Relaxed structures from a DFT study of interstitial N in Ta2O5 (C2/c)

They can include metastable forms and reference structures, such as a clean host or a free molecule. Learned potentials proposed many of the starting structures, and made any amorphous part.

A periodic cell (NO50Ta20, charge -3), relaxed in r2SCAN:
71
Lattice="6.4114 -7.3006 0.0282 -7.7548 -2.4335 5.341 -5.068 -7.3006 -5.3974" pbc="T T T"
Ta -0.709 -13.407 -4.107
O -5.332 -6.661 -4.062
Ta -3.615 -11.012 -4.005
O -1.743 -14.955 -3.392
O -1.817 -10.092 -3.393
O -4.295 -9.516 -2.802
O 1.949 -11.977 -2.612
O -7.15 -10.02 -2.584
O -0.822 -12.449 -2.532
O -0.751 -7.65 -2.477
O -3.289 -11.934 -2.234
O 3.075 -9.43 -1.964
O -3.269 -6.971 -1.982
Ta -7.808 -8.546 -1.462
O -6.076 -12.65 -1.353
O -6.06 -7.776 -1.381
Ta -1.477 -6.091 -1.417
Ta -1.65 -11.128 -1.27
O 0.179 -10.282 -1.297
Ta -4.287 -8.503 -1.267
Ta 2.102 -6.162 -1.292
O 0.335 -5.436 -1.323
Ta -4.312 -13.364 -1.108
Ta 1.932 -10.9 -1.118
O -2.422 -14.274 -0.736
O -8.879 -11.823 -0.718
O -2.461 -9.403 -0.66
O 3.967 -6.959 -0.654
O -2.436 -4.536 -0.672
O -5.037 -15.175 -0.524
O -5.02 -9.987 -0.114
O 1.458 -7.62 -0.136
O -4.919 -5.155 -0.056
O 1.424 -2.659 -0.139
O -3.277 -11.813 0.04
O -7.871 -14.295 0.12
O -7.835 -9.484 0.104
O -1.012 -12.026 0.223
O -1.454 -7.051 0.179
O -1.462 -2.161 0.154
O -10.329 -10.027 0.631
O 2.462 -5.217 0.624
O -3.985 -7.657 0.714
O -3.968 -2.783 0.706
N -4.431 -13.395 0.98
Ta -8.681 -6.018 1.13
Ta -2.154 -3.713 1.238
O -6.752 -11.661 1.288
Ta -4.891 -11.179 1.325
Ta -8.568 -10.986 1.276
Ta -2.147 -8.535 1.281
Ta -11.3 -8.144 1.307
O -0.354 -4.361 1.301
O -0.356 -9.232 1.39
O -6.834 -6.877 1.381
Ta 1.398 -8.449 1.529
Ta -5.121 -6.153 1.494
O -3.156 -10.091 2.011
O -9.418 -7.783 2.005
O -3.119 -5.217 2.034
O -5.593 -9.6 2.524
O 0.779 -7.012 2.562
O -5.628 -4.614 2.613
O -2.137 -7.572 2.849
O -8.608 -5.144 2.754
O -4.585 -2.094 3.334
O -4.637 -6.99 3.353
Ta -2.853 -10.976 3.942
Ta -2.802 -6.038 3.938
O -1.068 -10.277 3.993
Ta -5.681 -3.552 4.169

A periodic cell (NO120Ta48, charge -3), relaxed in r2SCAN:
169
Lattice="-12.8228 0 -0.0563 -3.7247 7.3006 -10.7666 -3.7247 -7.3006 -10.7666" pbc="T T T"
O -17.797 -0.368 -20.92
O -7.662 0.573 -20.22
O -10.528 -0.35 -19.571
O -13.063 0.272 -19.025
O -15.94 -0.244 -18.771
O -12.043 -2.085 -18.2
O -18.427 0.34 -18.202
Ta -10.19 -1.169 -17.652
Ta -16.637 1.239 -17.602
Ta -6.622 -1.169 -17.463
O -8.414 -0.484 -17.536
O -14.844 1.93 -17.503
Ta -13.081 1.218 -17.438
O -17.63 -2.097 -16.906
O -11.222 0.336 -16.866
O -17.675 2.764 -16.819
O -7.301 -2.684 -16.3
O -13.738 -0.28 -16.348
O -7.353 2.146 -16.301
O -10.194 -2.197 -16.122
O -16.626 0.262 -16.013
O -10.235 2.671 -16.034
O -12.722 -2.78 -15.527
O -6.317 -0.348 -15.474
O -12.729 2.076 -15.496
Ta -10.841 -3.69 -14.988
Ta -17.281 -1.243 -14.958
O -9.086 -4.4 -14.856
O -15.519 -1.959 -14.885
Ta -10.905 1.145 -14.893
Ta -17.32 3.652 -14.94
Ta -13.736 -1.25 -14.756
O -9.114 0.472 -14.811
O -15.54 2.937 -14.845
Ta -13.753 3.616 -14.761
Ta -7.314 -3.644 -14.731
Ta -7.334 1.181 -14.732
O -5.491 -2.789 -14.151
O -11.932 -0.353 -14.188
O -11.919 4.527 -14.167
O -5.508 2.08 -14.136
O -14.458 0.313 -13.71
O -14.426 5.117 -13.65
O -14.36 -4.6 -13.619
O -8.012 -2.158 -13.629
O -8.012 2.705 -13.621
O -10.765 -2.611 -13.514
O -17.328 -5.128 -13.411
O -17.323 -0.293 -13.372
O -10.888 2.159 -13.353
O -17.329 4.599 -13.356
O -13.51 -1.978 -12.857
O -7.024 -4.52 -12.802
O -7.023 0.344 -12.78
O -13.402 2.764 -12.822
O -7.001 5.219 -12.774
Ta -5.069 -3.597 -12.217
O -16.163 -2.899 -12.194
Ta -5.147 1.22 -12.214
O -16.196 1.91 -12.167
Ta -11.561 3.652 -12.239
Ta -5.159 6.129 -12.201
Ta -11.737 -5.894 -12.128
O -9.853 -5.358 -12.113
Ta -11.65 -1.495 -12.142
Ta -8.089 -1.189 -12.055
O -9.87 -0.588 -12.139
Ta -14.397 1.192 -12.104
Ta -8.007 3.667 -12.053
O -9.789 4.368 -12.133
Ta -14.42 6.083 -12.076
Ta -8.066 -6.005 -12.04
Ta -14.318 -3.746 -11.974
O -12.122 -3.601 -11.812
O -6.17 -2.082 -11.486
O -12.616 0.28 -11.5
O -6.168 2.778 -11.477
O -12.59 5.181 -11.499
O -15.584 -5.029 -11.063
O -15.134 -0.264 -10.959
O -15.104 4.576 -10.979
N -13.255 -5.211 -10.873
O -8.683 -2.723 -10.938
O -8.678 2.156 -10.942
O -8.669 7.024 -10.949
O -11.49 -7.119 -10.73
O -11.567 2.665 -10.685
O -5.252 -4.547 -10.629
O -5.175 0.266 -10.636
O -5.15 5.142 -10.639
O -11.492 -1.879 -10.33
O -7.719 -5.229 -10.111
O -14.099 -2.726 -10.121
O -7.689 -0.358 -10.116
O -14.071 2.08 -10.145
O -7.657 4.513 -10.109
Ta -12.246 -3.67 -9.705
Ta -14.835 -5.898 -9.595
Ta -5.853 -1.274 -9.561
Ta -12.235 1.133 -9.597
Ta -12.202 6.083 -9.571
Ta -5.677 -6.109 -9.55
O -10.489 -4.383 -9.495
Ta -5.81 3.628 -9.539
Ta -8.686 -3.707 -9.374
O -4.075 -1.959 -9.434
Ta -15.139 -1.21 -9.38
O -10.442 0.517 -9.43
Ta -8.669 1.205 -9.362
O -4.036 2.92 -9.443
Ta -15.074 3.617 -9.406
O -10.432 5.347 -9.44
Ta -8.658 6.082 -9.379
O -6.859 -2.794 -8.794
O -13.298 -0.338 -8.79
O -6.828 2.079 -8.796
O -13.243 4.52 -8.831
O -13.248 -5.098 -8.559
O -9.331 2.714 -8.259
O -2.886 -4.577 -8.246
O -9.354 -2.188 -8.242
O -2.98 0.282 -8.223
O -2.925 5.125 -8.236
O -5.825 -5.138 -7.963
O -12.292 -2.736 -7.981
O -5.842 -0.29 -7.98
O -12.252 2.152 -8.032
O -5.806 4.594 -7.977
O -14.748 2.773 -7.457
O -8.348 -4.53 -7.42
O -14.794 -2.08 -7.435
O -8.337 0.339 -7.428
Ta -12.879 -1.292 -6.922
Ta -6.473 1.2 -6.856
Ta -12.896 3.644 -6.905
Ta -6.504 -3.663 -6.827
O -11.124 -0.518 -6.771
O -11.122 4.366 -6.797
Ta -2.947 -3.659 -6.666
O -4.726 -2.95 -6.738
Ta -9.338 -1.221 -6.685
O -4.71 1.923 -6.747
Ta -9.341 3.688 -6.692
Ta -2.917 1.22 -6.632
O -7.516 -2.099 -6.091
O -13.939 0.331 -6.126
O -7.505 2.759 -6.13
O -10.027 -2.713 -5.558
O -10.012 2.175 -5.576
O -3.637 -0.267 -5.525
O -12.926 -2.163 -5.28
O -6.504 0.269 -5.27
O -12.896 2.688 -5.327
O -2.622 -2.776 -4.686
O -9.015 -0.338 -4.74
O -2.588 2.094 -4.718
Ta -13.582 1.183 -4.208
Ta -7.202 -1.176 -4.079
O -11.793 0.51 -4.089
O -5.419 -1.912 -4.017
Ta -10.018 1.216 -4.002
Ta -3.643 -1.227 -3.949
O -1.776 -0.346 -3.382
O -8.181 2.118 -3.396
O -4.285 0.274 -2.828
O -7.254 -0.183 -2.564
O -9.695 0.315 -2.082
O -12.469 -0.505 -1.42
O -2.434 0.362 -0.695

A periodic cell (NO120Ta48, charge -1), relaxed in r2SCAN:
169
Lattice="-12.8228 0 -0.0563 -3.7247 7.3006 -10.7666 -3.7247 -7.3006 -10.7666" pbc="T T T"
O -17.804 -0.329 -20.883
O -7.888 0.419 -20.187
O -10.615 -0.333 -19.533
O -13.13 0.286 -19.005
O -16.023 -0.427 -18.643
O -12.085 -2.081 -18.173
O -18.523 0.31 -18.226
Ta -16.613 1.267 -17.723
Ta -10.24 -1.194 -17.593
O -8.469 -0.496 -17.501
Ta -6.686 -1.196 -17.422
Ta -13.082 1.248 -17.425
O -14.838 1.947 -17.364
O -17.677 -2.103 -16.89
O -11.24 0.357 -16.852
O -17.669 2.772 -16.829
O -7.359 -2.716 -16.306
O -13.728 -0.285 -16.322
O -7.354 2.16 -16.292
O -16.702 0.286 -16.092
O -10.243 -2.164 -16.026
O -10.223 2.706 -16.018
O -12.743 -2.793 -15.488
O -6.365 -0.354 -15.466
O -12.726 2.091 -15.478
Ta -17.302 -1.18 -14.98
Ta -10.895 -3.674 -14.905
O -15.541 -1.931 -14.862
Ta -10.897 1.198 -14.904
Ta -17.317 3.627 -14.945
O -9.118 -4.366 -14.812
Ta -13.762 -1.245 -14.755
O -9.123 0.49 -14.811
O -15.538 2.937 -14.819
Ta -13.76 3.628 -14.762
Ta -7.333 -3.651 -14.728
Ta -7.347 1.199 -14.724
O -5.504 -2.762 -14.153
O -11.916 -0.344 -14.178
O -11.921 4.521 -14.172
O -5.518 2.097 -14.135
O -14.424 -4.596 -13.645
O -8.012 -2.145 -13.623
O -14.428 0.266 -13.643
O -8.029 2.708 -13.607
O -14.431 5.138 -13.646
O -17.317 -5.129 -13.378
O -17.312 -0.246 -13.382
O -17.331 4.607 -13.37
O -10.899 -2.702 -13.34
O -10.901 2.164 -13.334
O -7.006 -4.515 -12.78
O -13.412 -2.096 -12.817
O -6.992 0.365 -12.777
O -13.414 2.781 -12.813
O -7.011 5.22 -12.779
Ta -11.577 -6.083 -12.224
Ta -5.16 -3.611 -12.212
O -16.201 -2.923 -12.167
Ta -11.571 -1.193 -12.232
Ta -5.153 1.25 -12.206
O -16.201 1.958 -12.167
Ta -11.576 3.668 -12.226
Ta -5.164 6.104 -12.2
Ta -8.029 -6.062 -12.058
O -9.808 -5.366 -12.145
Ta -14.43 -3.643 -12.063
Ta -8.016 -1.182 -12.052
O -9.794 -0.479 -12.142
Ta -14.43 1.236 -12.077
O -9.805 4.384 -12.131
Ta -14.43 6.091 -12.075
Ta -8.027 3.678 -12.042
O -12.612 -4.55 -11.47
O -6.145 -2.056 -11.47
O -12.592 0.356 -11.494
O -6.188 2.789 -11.461
O -12.619 5.185 -11.486
O -15.17 -5.16 -10.996
O -15.107 -0.257 -10.957
O -15.118 4.601 -10.952
O -8.616 -2.67 -10.946
O -8.695 2.174 -10.922
O -8.7 7.038 -10.925
O -11.543 -7.147 -10.728
O -11.58 -2.135 -10.666
O -11.575 2.702 -10.656
O -5.176 -4.594 -10.644
O -5.146 0.295 -10.628
O -5.175 5.139 -10.631
O -14.088 -2.75 -10.158
O -7.686 -5.211 -10.117
O -7.66 -0.324 -10.096
O -14.09 2.082 -10.127
O -7.688 4.534 -10.091
O -10.364 -4.21 -9.561
Ta -5.885 -6.084 -9.524
Ta -12.251 -3.641 -9.526
Ta -5.815 -1.211 -9.52
Ta -12.245 1.199 -9.544
Ta -5.847 3.64 -9.518
Ta -12.249 6.037 -9.514
Ta -15.211 -6.159 -9.443
Ta -8.642 -3.629 -9.358
O -4.046 -1.934 -9.423
Ta -15.096 -1.229 -9.39
O -10.468 0.495 -9.448
Ta -8.692 1.203 -9.357
O -4.075 2.918 -9.427
Ta -15.12 3.622 -9.39
O -10.476 5.337 -9.428
Ta -8.71 6.084 -9.35
O -12.218 -5.549 -8.923
O -6.798 -2.75 -8.759
O -13.257 -0.349 -8.804
O -6.856 2.097 -8.773
O -13.275 4.484 -8.825
N -13.573 -5.046 -8.702
O -3.056 -4.646 -8.227
O -9.319 -2.12 -8.24
O -2.944 0.266 -8.207
O -9.361 2.705 -8.238
O -2.965 5.117 -8.219
O -12.252 2.161 -7.975
O -5.853 -5.128 -7.946
O -12.182 -2.687 -7.946
O -5.822 -0.247 -7.948
O -5.847 4.607 -7.949
O -14.735 -2.119 -7.458
O -8.338 -4.508 -7.406
O -8.34 0.363 -7.404
O -14.762 2.773 -7.443
Ta -12.906 -1.202 -6.854
Ta -12.926 3.67 -6.858
Ta -6.486 -3.625 -6.818
O -11.137 -0.475 -6.751
Ta -6.5 1.243 -6.827
O -11.145 4.36 -6.758
Ta -2.933 -3.674 -6.669
O -4.706 -2.933 -6.719
Ta -9.36 -1.182 -6.666
O -4.724 1.95 -6.734
Ta -9.365 3.671 -6.668
Ta -2.952 1.234 -6.638
O -7.515 -2.081 -6.09
O -13.935 0.342 -6.12
O -7.521 2.785 -6.09
O -10.026 -2.697 -5.558
O -10.03 2.158 -5.56
O -3.625 -0.271 -5.532
O -12.917 -2.158 -5.281
O -6.502 0.271 -5.263
O -12.92 2.695 -5.295
O -2.609 -2.777 -4.7
O -9.013 -0.343 -4.721
O -2.604 2.087 -4.699
Ta -7.173 -1.243 -4.152
Ta -13.591 1.197 -4.173
O -5.399 -1.948 -4.056
O -11.813 0.492 -4.076
Ta -3.622 -1.246 -3.968
Ta -10.037 1.201 -3.987
O -1.787 -0.345 -3.38
O -8.193 2.083 -3.405
O -4.298 0.266 -2.854
O -7.177 -0.267 -2.596
O -9.694 0.337 -2.046
O -12.482 -0.492 -1.384
O -2.473 0.346 -0.707

A periodic cell (NO120Ta48, charge +1), relaxed in r2SCAN:
169
Lattice="-12.8228 0 -0.0563 -3.7247 7.3006 -10.7666 -3.7247 -7.3006 -10.7666" pbc="T T T"
O -17.82 -0.352 -20.893
O -7.783 0.433 -20.152
O -10.552 -0.337 -19.52
O -13.074 0.265 -19.003
O -15.985 -0.247 -18.746
O -12.078 -2.084 -18.18
O -18.497 0.335 -18.235
Ta -16.645 1.28 -17.658
Ta -10.235 -1.222 -17.558
O -14.868 1.953 -17.556
O -8.466 -0.494 -17.492
Ta -6.693 -1.211 -17.419
Ta -13.089 1.236 -17.432
O -17.672 -2.081 -16.9
O -11.256 0.331 -16.854
O -17.653 2.787 -16.853
O -7.374 -2.711 -16.306
O -13.768 -0.264 -16.327
O -7.376 2.197 -16.223
O -16.639 0.308 -16.082
O -10.224 -2.17 -15.991
O -10.229 2.675 -16.045
O -12.747 -2.781 -15.497
O -6.337 -0.343 -15.484
O -12.744 2.084 -15.498
Ta -17.297 -1.168 -14.998
Ta -10.938 -3.682 -14.904
O -15.546 -1.927 -14.91
Ta -10.907 1.196 -14.909
Ta -17.301 3.617 -14.919
O -9.156 -4.404 -14.823
Ta -7.404 -3.696 -14.757
Ta -13.773 -1.237 -14.761
O -9.138 0.473 -14.802
O -15.53 2.914 -14.831
Ta -7.366 1.186 -14.701
Ta -13.758 3.636 -14.744
O -5.506 -2.766 -14.196
O -11.932 -0.359 -14.168
O -11.919 4.518 -14.168
O -5.513 2.081 -14.13
O -14.418 -4.564 -13.65
O -8.006 -2.191 -13.604
O -14.438 0.254 -13.636
O -8.027 2.687 -13.581
O -14.424 5.129 -13.632
O -17.315 -5.133 -13.421
O -17.325 -0.259 -13.397
O -10.929 -2.722 -13.332
O -10.908 2.165 -13.344
O -17.323 4.58 -13.346
O -6.974 -4.517 -12.79
O -13.459 -2.114 -12.798
O -7.004 0.322 -12.764
O -13.415 2.767 -12.805
O -7.019 5.222 -12.761
Ta -5.174 -3.534 -12.407
O -16.247 -2.831 -12.37
Ta -11.58 -6.066 -12.219
Ta -11.59 -1.204 -12.239
Ta -5.166 1.24 -12.196
O -16.211 1.93 -12.155
Ta -11.579 3.666 -12.219
Ta -5.174 6.086 -12.2
O -9.793 -5.356 -12.113
O -9.809 -0.511 -12.141
Ta -14.434 1.226 -12.067
O -9.804 4.374 -12.119
Ta -14.44 6.102 -12.059
Ta -8.017 -6.055 -12.029
Ta -14.5 -3.612 -12.046
Ta -8.039 -1.208 -12.036
Ta -8.031 3.667 -12.026
O -12.653 -4.546 -11.477
O -12.595 0.334 -11.489
O -12.597 5.209 -11.485
O -6.173 -2.154 -11.44
O -6.183 2.776 -11.448
O -15.194 -5.504 -11.296
O -15.097 -0.284 -10.952
O -15.107 4.588 -10.955
O -8.698 -2.707 -10.922
O -8.693 2.156 -10.917
O -8.647 7.073 -10.879
O -11.58 -7.027 -10.652
O -4.584 -4.644 -10.739
O -11.576 -2.176 -10.666
O -11.581 2.691 -10.656
O -5.162 0.245 -10.641
O -5.189 5.146 -10.613
N -16.023 -4.564 -10.518
O -7.512 -5.126 -10.138
O -14.08 -2.796 -10.14
O -7.67 -0.363 -10.102
O -14.091 2.075 -10.122
O -7.692 4.521 -10.078
Ta -12.231 -3.667 -9.566
Ta -5.86 -6.183 -9.495
O -10.453 -4.388 -9.46
Ta -5.823 -1.232 -9.504
Ta -12.246 1.189 -9.54
Ta -5.842 3.631 -9.504
O -10.495 5.364 -9.466
Ta -12.295 6.079 -9.544
O -4.048 -1.96 -9.423
Ta -15.105 -1.233 -9.372
O -10.469 0.482 -9.448
Ta -8.693 1.185 -9.354
O -4.07 2.92 -9.421
Ta -15.113 3.618 -9.39
Ta -15.158 -6.093 -9.321
Ta -8.687 -3.648 -9.338
Ta -8.739 6.038 -9.339
O -13.32 -5.196 -8.837
O -6.849 -2.768 -8.766
O -13.261 -0.359 -8.803
O -6.855 2.081 -8.773
O -13.277 4.518 -8.803
O -9.354 -2.171 -8.237
O -2.961 0.263 -8.219
O -9.365 2.693 -8.244
O -2.967 5.121 -8.215
O -5.8 -5.094 -8.009
O -2.969 -4.681 -8.011
O -12.251 -2.723 -7.981
O -12.254 2.16 -7.975
O -5.825 -0.266 -7.942
O -5.85 4.593 -7.929
O -8.333 -4.539 -7.427
O -14.756 -2.093 -7.438
O -8.344 0.337 -7.409
O -14.766 2.771 -7.441
Ta -12.919 -1.222 -6.858
Ta -12.925 3.664 -6.865
Ta -6.499 -3.63 -6.831
O -11.143 -0.507 -6.769
Ta -6.512 1.234 -6.824
O -11.147 4.369 -6.779
O -4.746 -2.894 -6.707
Ta -9.367 -1.197 -6.652
O -4.734 1.941 -6.734
Ta -9.378 3.653 -6.674
Ta -2.97 -3.594 -6.563
Ta -2.963 1.231 -6.647
O -7.525 -2.1 -6.084
O -13.94 0.332 -6.129
O -7.527 2.781 -6.09
O -10.035 -2.709 -5.555
O -10.036 2.162 -5.557
O -3.625 -0.273 -5.523
O -12.923 -2.172 -5.278
O -6.512 0.267 -5.257
O -12.932 2.692 -5.302
O -9.025 -0.341 -4.726
O -2.623 2.086 -4.705
O -2.605 -2.77 -4.65
Ta -13.589 1.169 -4.201
Ta -7.19 -1.23 -4.136
O -11.813 0.481 -4.082
O -5.411 -1.933 -4.034
Ta -10.054 1.218 -3.965
Ta -3.638 -1.226 -3.944
O -1.791 -0.351 -3.371
O -8.198 2.077 -3.399
O -4.291 0.283 -2.827
O -7.182 -0.264 -2.564
O -9.69 0.343 -2.047
O -12.498 -0.532 -1.417
O -2.409 0.397 -0.685

A periodic cell (NO120Ta48, charge +3), relaxed in r2SCAN:
169
Lattice="-12.8228 0 -0.0563 -3.7247 7.3006 -10.7666 -3.7247 -7.3006 -10.7666" pbc="T T T"
O -7.747 0.475 -20.176
Ta -18.733 0.759 -19.92
O -10.567 -0.363 -19.557
O -13.078 0.268 -19.056
O -16.063 -0.253 -18.798
O -12.069 -2.094 -18.185
O -18.557 0.349 -18.096
Ta -10.229 -1.236 -17.595
Ta -16.575 1.254 -17.604
O -14.833 1.955 -17.552
O -8.457 -0.525 -17.488
Ta -13.039 1.223 -17.491
Ta -6.743 -1.358 -17.308
O -17.671 -2.107 -16.874
O -11.247 0.335 -16.888
O -17.672 2.783 -16.923
O -13.778 -0.267 -16.398
O -7.329 2.13 -16.393
O -7.409 -2.816 -16.302
O -16.634 0.26 -16.064
O -10.227 2.698 -16.061
O -10.232 -2.18 -16.015
O -12.753 -2.764 -15.497
O -6.341 -0.383 -15.471
O -12.715 2.06 -15.527
Ta -10.937 -3.669 -14.909
Ta -17.307 -1.252 -14.94
O -9.105 0.488 -14.851
Ta -10.883 1.185 -14.936
O -15.493 2.878 -14.868
Ta -17.225 3.606 -14.924
O -9.161 -4.401 -14.782
O -15.526 -1.938 -14.845
Ta -13.762 -1.189 -14.819
Ta -7.337 1.2 -14.768
Ta -13.7 3.605 -14.81
Ta -7.395 -3.729 -14.654
O -11.909 -0.351 -14.188
O -5.496 2.093 -14.197
O -11.919 4.515 -14.2
O -5.516 -2.792 -14.142
O -14.413 0.291 -13.677
O -7.998 2.71 -13.668
O -14.457 5.103 -13.734
O -14.476 -4.647 -13.563
O -8.024 -2.164 -13.63
O -17.326 -5.14 -13.363
O -17.315 -0.272 -13.383
O -10.884 2.153 -13.368
O -17.301 4.598 -13.384
O -10.934 -2.697 -13.341
O -13.431 -2.058 -12.855
O -7.026 -4.522 -12.764
O -7.002 0.356 -12.83
O -13.394 2.783 -12.835
O -7.004 5.232 -12.798
Ta -11.55 3.648 -12.253
Ta -11.61 -6.106 -12.237
Ta -5.162 -3.617 -12.223
Ta -11.529 -1.168 -12.233
Ta -5.157 1.243 -12.223
O -16.205 1.953 -12.198
O -9.784 4.372 -12.161
Ta -14.441 6.019 -12.161
Ta -5.158 6.106 -12.204
O -9.846 -5.356 -12.099
Ta -14.362 -3.511 -12.13
O -16.201 -2.957 -12.134
Ta -7.994 -1.185 -12.061
O -9.779 -0.473 -12.136
Ta -14.427 1.255 -12.103
Ta -8.009 3.656 -12.08
Ta -8.071 -6.042 -11.975
O -6.179 -2.074 -11.477
O -12.59 0.341 -11.5
O -6.173 2.79 -11.492
O -12.572 5.198 -11.5
O -12.752 -4.596 -11.448
O -8.687 -2.702 -10.957
O -15.106 -0.248 -10.992
O -8.688 2.172 -10.953
O -15.092 4.562 -10.996
O -8.699 7.009 -10.944
O -11.594 -7.063 -10.659
O -11.598 -2.213 -10.701
O -11.566 2.703 -10.669
O -5.19 -4.604 -10.638
O -5.195 0.304 -10.648
O -5.16 5.136 -10.641
O -15.354 -4.939 -10.525
O -14.083 6.862 -10.204
O -7.686 -5.225 -10.091
O -14.068 -2.725 -10.144
O -7.692 -0.331 -10.121
O -14.084 2.093 -10.138
O -7.659 4.513 -10.124
N -15.874 -4.066 -9.69
Ta -12.238 1.21 -9.558
Ta -12.163 5.989 -9.564
Ta -5.847 -6.118 -9.533
O -10.495 -4.366 -9.465
Ta -12.277 -3.679 -9.549
Ta -5.868 -1.198 -9.521
O -10.473 0.491 -9.465
Ta -5.823 3.619 -9.533
Ta -8.715 -3.636 -9.375
O -4.081 -1.801 -9.402
Ta -15.115 -1.138 -9.386
Ta -8.701 1.219 -9.374
O -4.043 2.938 -9.415
Ta -15.088 3.635 -9.397
O -10.423 5.304 -9.426
Ta -8.643 6.04 -9.368
O -13.386 -5.256 -8.797
O -6.857 -2.774 -8.797
O -13.261 -0.344 -8.798
O -6.861 2.096 -8.788
O -13.242 4.506 -8.82
O -3.041 -4.559 -8.467
O -9.372 -2.151 -8.271
O -2.933 0.33 -8.219
O -9.379 2.706 -8.248
O -2.898 5.212 -8.248
O -5.819 -5.139 -7.977
O -12.28 -2.725 -7.983
O -12.255 2.157 -7.974
O -5.833 4.587 -7.958
O -5.869 -0.252 -7.939
O -14.794 -2.121 -7.481
O -8.327 -4.514 -7.44
O -8.364 0.357 -7.421
O -14.771 2.806 -7.434
Ta -6.515 -3.632 -6.858
Ta -12.915 -1.185 -6.87
Ta -12.91 3.651 -6.858
O -4.7 -2.95 -6.782
O -11.148 -0.507 -6.763
Ta -6.519 1.248 -6.836
O -11.15 4.388 -6.769
Ta -9.358 -1.189 -6.692
O -4.741 1.949 -6.726
Ta -9.377 3.666 -6.677
Ta -2.964 1.267 -6.623
Ta -2.937 -3.49 -6.403
O -7.513 -2.081 -6.112
O -13.942 0.337 -6.12
O -7.547 2.784 -6.083
O -10.008 -2.727 -5.603
O -3.627 -0.264 -5.53
O -10.058 2.184 -5.536
O -12.96 -2.191 -5.313
O -6.525 0.283 -5.26
O -12.922 2.695 -5.284
O -2.655 -2.757 -4.69
O -9.034 -0.347 -4.739
O -2.618 2.079 -4.682
Ta -7.182 -1.225 -4.168
Ta -13.585 1.199 -4.171
O -5.408 -1.926 -4.058
O -11.822 0.474 -4.082
Ta -10.052 1.187 -3.99
Ta -3.681 -1.11 -3.89
O -1.799 -0.339 -3.375
O -8.235 2.093 -3.38
O -4.351 0.341 -2.842
O -7.198 -0.27 -2.578
O -9.71 0.304 -2.05
O -12.467 -0.503 -1.402
O -2.464 0.345 -0.701
